Relaxed structures from a DFT study of CH3CH(CH3)O adsorbed on Ir(111)

They can include metastable forms and reference structures, such as a clean host or a free molecule. Learned potentials proposed many of the starting structures, and made any amorphous part.

A slab (C3H7Ir96O), relaxed in rev-vdW-DF2 with the first 64 atoms held:
107
Lattice="10.9144 0 0 -5.4572 9.4522 0 0 0 30" pbc="T T F"
Ir 1.364 0.788 6
Ir 4.093 0.788 6
Ir 6.822 0.788 6
Ir 9.55 0.788 6
Ir 0 3.151 6
Ir 2.729 3.151 6
Ir 5.457 3.151 6
Ir 8.186 3.151 6
Ir -1.364 5.514 6
Ir 1.364 5.514 6
Ir 4.093 5.514 6
Ir 6.822 5.514 6
Ir -2.729 7.877 6
Ir 0 7.877 6
Ir 2.729 7.877 6
Ir 5.457 7.877 6
Ir 0 0 8.228
Ir 2.729 0 8.228
Ir 5.457 0 8.228
Ir 8.186 0 8.228
Ir -1.364 2.363 8.228
Ir 1.364 2.363 8.228
Ir 4.093 2.363 8.228
Ir 6.822 2.363 8.228
Ir -2.729 4.726 8.228
Ir 0 4.726 8.228
Ir 2.729 4.726 8.228
Ir 5.457 4.726 8.228
Ir -4.093 7.089 8.228
Ir -1.364 7.089 8.228
Ir 1.364 7.089 8.228
Ir 4.093 7.089 8.228
Ir 0 1.575 10.456
Ir 2.729 1.575 10.456
Ir 5.457 1.575 10.456
Ir 8.186 1.575 10.456
Ir -1.364 3.938 10.456
Ir 1.364 3.938 10.456
Ir 4.093 3.938 10.456
Ir 6.822 3.938 10.456
Ir -2.729 6.301 10.456
Ir 0 6.301 10.456
Ir 2.729 6.301 10.456
Ir 5.457 6.301 10.456
Ir -4.093 8.665 10.456
Ir -1.364 8.665 10.456
Ir 1.364 8.665 10.456
Ir 4.093 8.665 10.456
Ir 1.364 0.788 12.684
Ir 4.093 0.788 12.684
Ir 6.822 0.788 12.684
Ir 9.55 0.788 12.684
Ir 0 3.151 12.684
Ir 2.729 3.151 12.684
Ir 5.457 3.151 12.684
Ir 8.186 3.151 12.684
Ir -1.364 5.514 12.684
Ir 1.364 5.514 12.684
Ir 4.093 5.514 12.684
Ir 6.822 5.514 12.684
Ir -2.729 7.877 12.684
Ir 0 7.877 12.684
Ir 2.729 7.877 12.684
Ir 5.457 7.877 12.684
Ir 0.003 0 14.899
Ir 8.192 0 14.894
Ir 6.801 2.347 14.946
Ir 1.369 2.36 14.896
Ir 4.104 2.355 14.909
Ir 9.545 2.367 14.892
Ir -0.006 4.729 14.892
Ir 2.731 4.723 14.898
Ir 5.459 4.722 14.902
Ir 8.183 4.728 14.9
Ir -4.088 7.09 14.902
Ir -1.361 7.115 14.946
Ir 1.367 7.084 14.894
Ir 4.099 7.085 14.898
Ir -2.716 9.447 14.909
Ir 0.005 9.449 14.888
Ir 5.477 1.545 17.142
Ir -0.006 1.575 17.08
Ir 2.67 1.609 17.062
Ir 8.209 1.569 17.081
Ir -1.361 3.937 17.08
Ir 1.362 3.944 17.08
Ir 4.099 3.949 17.083
Ir 6.826 3.938 17.089
Ir -2.726 6.298 17.089
Ir 0.017 6.285 17.081
Ir 2.743 6.284 17.084
Ir 5.473 6.292 17.086
Ir 1.437 8.623 17.055
Ir -4.099 8.654 17.084
Ir -1.328 8.662 17.143
Ir 4.115 8.66 17.084
O 4.822 0.368 18.812
H 3.042 1.397 19.217
C 3.895 0.905 19.783
H 4.97 2.776 19.944
H -2.645 8.491 19.95
C 4.608 1.967 20.596
C -2.125 9.212 20.6
H 5.469 1.526 21.121
H -1.313 8.689 21.127
H 2.615 0.143 21.341
H 3.92 2.397 21.339

A slab (C3H7Ir96O), relaxed in rev-vdW-DF2 with the first 64 atoms held:
107
Lattice="10.9144 0 0 -5.4572 9.4522 0 0 0 30" pbc="T T F"
Ir 1.364 0.788 6
Ir 4.093 0.788 6
Ir 6.822 0.788 6
Ir 9.55 0.788 6
Ir 0 3.151 6
Ir 2.729 3.151 6
Ir 5.457 3.151 6
Ir 8.186 3.151 6
Ir -1.364 5.514 6
Ir 1.364 5.514 6
Ir 4.093 5.514 6
Ir 6.822 5.514 6
Ir -2.729 7.877 6
Ir 0 7.877 6
Ir 2.729 7.877 6
Ir 5.457 7.877 6
Ir 0 0 8.228
Ir 2.729 0 8.228
Ir 5.457 0 8.228
Ir 8.186 0 8.228
Ir -1.364 2.363 8.228
Ir 1.364 2.363 8.228
Ir 4.093 2.363 8.228
Ir 6.822 2.363 8.228
Ir -2.729 4.726 8.228
Ir 0 4.726 8.228
Ir 2.729 4.726 8.228
Ir 5.457 4.726 8.228
Ir -4.093 7.089 8.228
Ir -1.364 7.089 8.228
Ir 1.364 7.089 8.228
Ir 4.093 7.089 8.228
Ir 0 1.575 10.456
Ir 2.729 1.575 10.456
Ir 5.457 1.575 10.456
Ir 8.186 1.575 10.456
Ir -1.364 3.938 10.456
Ir 1.364 3.938 10.456
Ir 4.093 3.938 10.456
Ir 6.822 3.938 10.456
Ir -2.729 6.301 10.456
Ir 0 6.301 10.456
Ir 2.729 6.301 10.456
Ir 5.457 6.301 10.456
Ir -4.093 8.665 10.456
Ir -1.364 8.665 10.456
Ir 1.364 8.665 10.456
Ir 4.093 8.665 10.456
Ir 1.364 0.788 12.684
Ir 4.093 0.788 12.684
Ir 6.822 0.788 12.684
Ir 9.55 0.788 12.684
Ir 0 3.151 12.684
Ir 2.729 3.151 12.684
Ir 5.457 3.151 12.684
Ir 8.186 3.151 12.684
Ir -1.364 5.514 12.684
Ir 1.364 5.514 12.684
Ir 4.093 5.514 12.684
Ir 6.822 5.514 12.684
Ir -2.729 7.877 12.684
Ir 0 7.877 12.684
Ir 2.729 7.877 12.684
Ir 5.457 7.877 12.684
Ir -1.358 2.389 14.944
Ir 1.369 2.361 14.9
Ir 4.098 2.361 14.899
Ir 6.826 2.362 14.901
Ir -2.723 4.724 14.894
Ir 0.003 4.724 14.892
Ir 2.734 4.723 14.9
Ir 5.46 4.724 14.898
Ir -4.064 7.072 14.944
Ir -1.36 7.084 14.894
Ir 1.346 7.071 14.944
Ir 4.098 7.089 14.896
Ir -5.455 9.448 14.896
Ir 0.003 9.449 14.9
Ir 2.733 9.45 14.891
Ir -2.725 9.451 14.897
Ir 0.02 1.554 17.085
Ir 2.74 1.567 17.089
Ir 5.473 1.567 17.088
Ir 8.192 1.559 17.084
Ir -1.351 3.883 17.11
Ir 1.41 3.912 17.077
Ir 4.107 3.933 17.089
Ir 6.801 3.916 17.079
Ir -2.762 6.321 17.115
Ir 0.057 6.318 17.113
Ir 2.758 6.295 17.085
Ir 5.454 6.294 17.085
Ir -4.088 8.672 17.085
Ir -1.354 8.695 17.077
Ir 1.382 8.668 17.084
Ir 4.1 8.661 17.08
O -1.366 5.504 18.564
C -1.396 5.492 20.035
H -0.205 3.683 20.115
H -2.3 7.46 20.102
H 0.737 5.2 20.226
H -0.515 7.456 20.226
H -2.337 4.968 20.279
C -0.199 4.703 20.526
C -1.435 6.926 20.521
H -0.225 4.638 21.623
H -1.512 6.941 21.618

A slab (C3H7Ir96O), relaxed in rev-vdW-DF2 with the first 64 atoms held:
107
Lattice="10.9144 0 0 -5.4572 9.4522 0 0 0 30" pbc="T T F"
Ir 1.364 0.788 6
Ir 4.093 0.788 6
Ir 6.822 0.788 6
Ir 9.55 0.788 6
Ir 0 3.151 6
Ir 2.729 3.151 6
Ir 5.457 3.151 6
Ir 8.186 3.151 6
Ir -1.364 5.514 6
Ir 1.364 5.514 6
Ir 4.093 5.514 6
Ir 6.822 5.514 6
Ir -2.729 7.877 6
Ir 0 7.877 6
Ir 2.729 7.877 6
Ir 5.457 7.877 6
Ir 0 0 8.228
Ir 2.729 0 8.228
Ir 5.457 0 8.228
Ir 8.186 0 8.228
Ir -1.364 2.363 8.228
Ir 1.364 2.363 8.228
Ir 4.093 2.363 8.228
Ir 6.822 2.363 8.228
Ir -2.729 4.726 8.228
Ir 0 4.726 8.228
Ir 2.729 4.726 8.228
Ir 5.457 4.726 8.228
Ir -4.093 7.089 8.228
Ir -1.364 7.089 8.228
Ir 1.364 7.089 8.228
Ir 4.093 7.089 8.228
Ir 0 1.575 10.456
Ir 2.729 1.575 10.456
Ir 5.457 1.575 10.456
Ir 8.186 1.575 10.456
Ir -1.364 3.938 10.456
Ir 1.364 3.938 10.456
Ir 4.093 3.938 10.456
Ir 6.822 3.938 10.456
Ir -2.729 6.301 10.456
Ir 0 6.301 10.456
Ir 2.729 6.301 10.456
Ir 5.457 6.301 10.456
Ir -4.093 8.665 10.456
Ir -1.364 8.665 10.456
Ir 1.364 8.665 10.456
Ir 4.093 8.665 10.456
Ir 1.364 0.788 12.684
Ir 4.093 0.788 12.684
Ir 6.822 0.788 12.684
Ir 9.55 0.788 12.684
Ir 0 3.151 12.684
Ir 2.729 3.151 12.684
Ir 5.457 3.151 12.684
Ir 8.186 3.151 12.684
Ir -1.364 5.514 12.684
Ir 1.364 5.514 12.684
Ir 4.093 5.514 12.684
Ir 6.822 5.514 12.684
Ir -2.729 7.877 12.684
Ir 0 7.877 12.684
Ir 2.729 7.877 12.684
Ir 5.457 7.877 12.684
Ir 0.009 0 14.896
Ir -1.357 2.362 14.892
Ir 1.37 2.36 14.901
Ir 4.098 2.357 14.901
Ir 6.824 2.354 14.895
Ir -2.721 4.724 14.896
Ir 0.004 4.731 14.91
Ir 2.733 4.725 14.899
Ir 5.461 4.722 14.898
Ir -4.088 7.088 14.895
Ir -1.363 7.096 14.917
Ir 1.364 7.087 14.904
Ir 4.097 7.087 14.898
Ir -2.713 9.441 14.926
Ir -0.021 9.433 14.942
Ir 2.731 9.451 14.891
Ir 0.011 1.569 17.081
Ir 2.737 1.585 17.078
Ir 5.477 1.594 17.077
Ir 8.202 1.57 17.078
Ir -1.354 3.924 17.079
Ir 1.382 3.923 17.083
Ir 4.106 3.932 17.085
Ir 6.835 3.927 17.085
Ir -2.752 6.273 17.07
Ir 0.023 6.277 17.1
Ir 2.752 6.295 17.084
Ir 5.466 6.292 17.081
Ir -4.099 8.653 17.078
Ir 1.426 8.667 17.067
Ir 4.115 8.658 17.083
Ir -1.336 8.655 17.185
H -0.189 6.694 19.014
O -1.16 8.559 19.151
H -2.56 6.368 19.707
C -0.672 7.427 19.805
H 1.262 8.323 20.157
C -1.794 6.636 20.457
C 0.47 7.816 20.729
H -1.411 5.711 20.91
H 0.895 6.928 21.218
H -2.274 7.252 21.233
H 0.098 8.507 21.5

A slab (C3H7Ir96O), relaxed in rev-vdW-DF2 with the first 64 atoms held:
107
Lattice="10.9144 0 0 -5.4572 9.4522 0 0 0 30" pbc="T T F"
Ir 1.364 0.788 6
Ir 4.093 0.788 6
Ir 6.822 0.788 6
Ir 9.55 0.788 6
Ir 0 3.151 6
Ir 2.729 3.151 6
Ir 5.457 3.151 6
Ir 8.186 3.151 6
Ir -1.364 5.514 6
Ir 1.364 5.514 6
Ir 4.093 5.514 6
Ir 6.822 5.514 6
Ir -2.729 7.877 6
Ir 0 7.877 6
Ir 2.729 7.877 6
Ir 5.457 7.877 6
Ir 0 0 8.228
Ir 2.729 0 8.228
Ir 5.457 0 8.228
Ir 8.186 0 8.228
Ir -1.364 2.363 8.228
Ir 1.364 2.363 8.228
Ir 4.093 2.363 8.228
Ir 6.822 2.363 8.228
Ir -2.729 4.726 8.228
Ir 0 4.726 8.228
Ir 2.729 4.726 8.228
Ir 5.457 4.726 8.228
Ir -4.093 7.089 8.228
Ir -1.364 7.089 8.228
Ir 1.364 7.089 8.228
Ir 4.093 7.089 8.228
Ir 0 1.575 10.456
Ir 2.729 1.575 10.456
Ir 5.457 1.575 10.456
Ir 8.186 1.575 10.456
Ir -1.364 3.938 10.456
Ir 1.364 3.938 10.456
Ir 4.093 3.938 10.456
Ir 6.822 3.938 10.456
Ir -2.729 6.301 10.456
Ir 0 6.301 10.456
Ir 2.729 6.301 10.456
Ir 5.457 6.301 10.456
Ir -4.093 8.665 10.456
Ir -1.364 8.665 10.456
Ir 1.364 8.665 10.456
Ir 4.093 8.665 10.456
Ir 1.364 0.788 12.684
Ir 4.093 0.788 12.684
Ir 6.822 0.788 12.684
Ir 9.55 0.788 12.684
Ir 0 3.151 12.684
Ir 2.729 3.151 12.684
Ir 5.457 3.151 12.684
Ir 8.186 3.151 12.684
Ir -1.364 5.514 12.684
Ir 1.364 5.514 12.684
Ir 4.093 5.514 12.684
Ir 6.822 5.514 12.684
Ir -2.729 7.877 12.684
Ir 0 7.877 12.684
Ir 2.729 7.877 12.684
Ir 5.457 7.877 12.684
Ir 1.393 2.346 14.944
Ir 6.803 2.345 14.944
Ir -1.36 2.363 14.896
Ir 4.098 2.358 14.894
Ir -2.724 4.724 14.89
Ir 0.002 4.722 14.896
Ir 2.732 4.725 14.898
Ir 5.46 4.723 14.9
Ir -4.089 7.088 14.9
Ir -1.358 7.114 14.944
Ir 1.369 7.086 14.9
Ir 4.097 7.087 14.899
Ir -5.455 9.45 14.898
Ir 2.733 9.449 14.9
Ir -2.722 9.451 14.894
Ir 0.004 9.45 14.891
Ir -0.004 1.568 17.085
Ir 2.693 1.596 17.119
Ir 5.512 1.591 17.109
Ir 8.214 1.569 17.085
Ir -1.358 3.935 17.08
Ir 1.369 3.946 17.085
Ir 6.838 3.942 17.083
Ir 4.102 3.969 17.077
Ir -2.723 6.285 17.083
Ir 0.019 6.28 17.085
Ir 2.74 6.293 17.089
Ir 5.472 6.293 17.088
Ir -4.115 8.641 17.077
Ir -1.35 8.609 17.109
Ir 1.409 8.639 17.079
Ir 4.106 8.659 17.089
O 4.114 0.776 18.564
C 4.141 0.759 20.036
H 5.09 2.706 20.109
H -2.546 8.429 20.108
H 2.003 0.514 20.227
H 3.305 2.743 20.228
H 5.071 0.216 20.278
C 4.211 2.191 20.524
C -2.529 9.447 20.523
H 4.285 2.203 21.622
H -2.503 9.376 21.621

A slab (C3H7Ir96O), relaxed in rev-vdW-DF2 with the first 64 atoms held:
107
Lattice="10.9144 0 0 -5.4572 9.4522 0 0 0 30" pbc="T T F"
Ir 1.364 0.788 6
Ir 4.093 0.788 6
Ir 6.822 0.788 6
Ir 9.55 0.788 6
Ir 0 3.151 6
Ir 2.729 3.151 6
Ir 5.457 3.151 6
Ir 8.186 3.151 6
Ir -1.364 5.514 6
Ir 1.364 5.514 6
Ir 4.093 5.514 6
Ir 6.822 5.514 6
Ir -2.729 7.877 6
Ir 0 7.877 6
Ir 2.729 7.877 6
Ir 5.457 7.877 6
Ir 0 0 8.228
Ir 2.729 0 8.228
Ir 5.457 0 8.228
Ir 8.186 0 8.228
Ir -1.364 2.363 8.228
Ir 1.364 2.363 8.228
Ir 4.093 2.363 8.228
Ir 6.822 2.363 8.228
Ir -2.729 4.726 8.228
Ir 0 4.726 8.228
Ir 2.729 4.726 8.228
Ir 5.457 4.726 8.228
Ir -4.093 7.089 8.228
Ir -1.364 7.089 8.228
Ir 1.364 7.089 8.228
Ir 4.093 7.089 8.228
Ir 0 1.575 10.456
Ir 2.729 1.575 10.456
Ir 5.457 1.575 10.456
Ir 8.186 1.575 10.456
Ir -1.364 3.938 10.456
Ir 1.364 3.938 10.456
Ir 4.093 3.938 10.456
Ir 6.822 3.938 10.456
Ir -2.729 6.301 10.456
Ir 0 6.301 10.456
Ir 2.729 6.301 10.456
Ir 5.457 6.301 10.456
Ir -4.093 8.665 10.456
Ir -1.364 8.665 10.456
Ir 1.364 8.665 10.456
Ir 4.093 8.665 10.456
Ir 1.364 0.788 12.684
Ir 4.093 0.788 12.684
Ir 6.822 0.788 12.684
Ir 9.55 0.788 12.684
Ir 0 3.151 12.684
Ir 2.729 3.151 12.684
Ir 5.457 3.151 12.684
Ir 8.186 3.151 12.684
Ir -1.364 5.514 12.684
Ir 1.364 5.514 12.684
Ir 4.093 5.514 12.684
Ir 6.822 5.514 12.684
Ir -2.729 7.877 12.684
Ir 0 7.877 12.684
Ir 2.729 7.877 12.684
Ir 5.457 7.877 12.684
Ir 2.737 0.007 14.918
Ir 5.46 -0.001 14.896
Ir 1.393 2.345 14.941
Ir 4.084 2.349 14.928
Ir -1.358 2.363 14.893
Ir 6.821 2.362 14.895
Ir -2.728 4.725 14.893
Ir 0.004 4.718 14.898
Ir 2.733 4.72 14.9
Ir 5.459 4.721 14.896
Ir -4.088 7.095 14.911
Ir -1.363 7.086 14.897
Ir 1.369 7.086 14.898
Ir 4.097 7.087 14.899
Ir -5.45 9.449 14.901
Ir 2.732 9.45 14.898
Ir -0.036 1.575 17.07
Ir 5.49 1.566 17.078
Ir 8.19 1.569 17.083
Ir -1.361 3.933 17.077
Ir 4.107 3.948 17.077
Ir 6.829 3.931 17.079
Ir 1.365 3.959 17.08
Ir -2.716 6.287 17.08
Ir 0.012 6.291 17.083
Ir 2.741 6.294 17.084
Ir 5.465 6.287 17.086
Ir -4.093 8.644 17.097
Ir -1.318 8.629 17.072
Ir 1.38 8.656 17.083
Ir 4.095 8.656 17.083
Ir 2.722 1.566 17.183
H -3.857 9.073 19.037
O 2.59 1.473 19.151
H -1.488 8.719 19.704
C 2.094 0.348 19.816
H 0.173 1.265 20.189
C -2.239 9.009 20.463
C 0.971 0.759 20.754
H -2.624 8.093 20.935
H 3.721 0.176 21.221
H -4.91 9.332 21.26
H 1.36 1.457 21.511
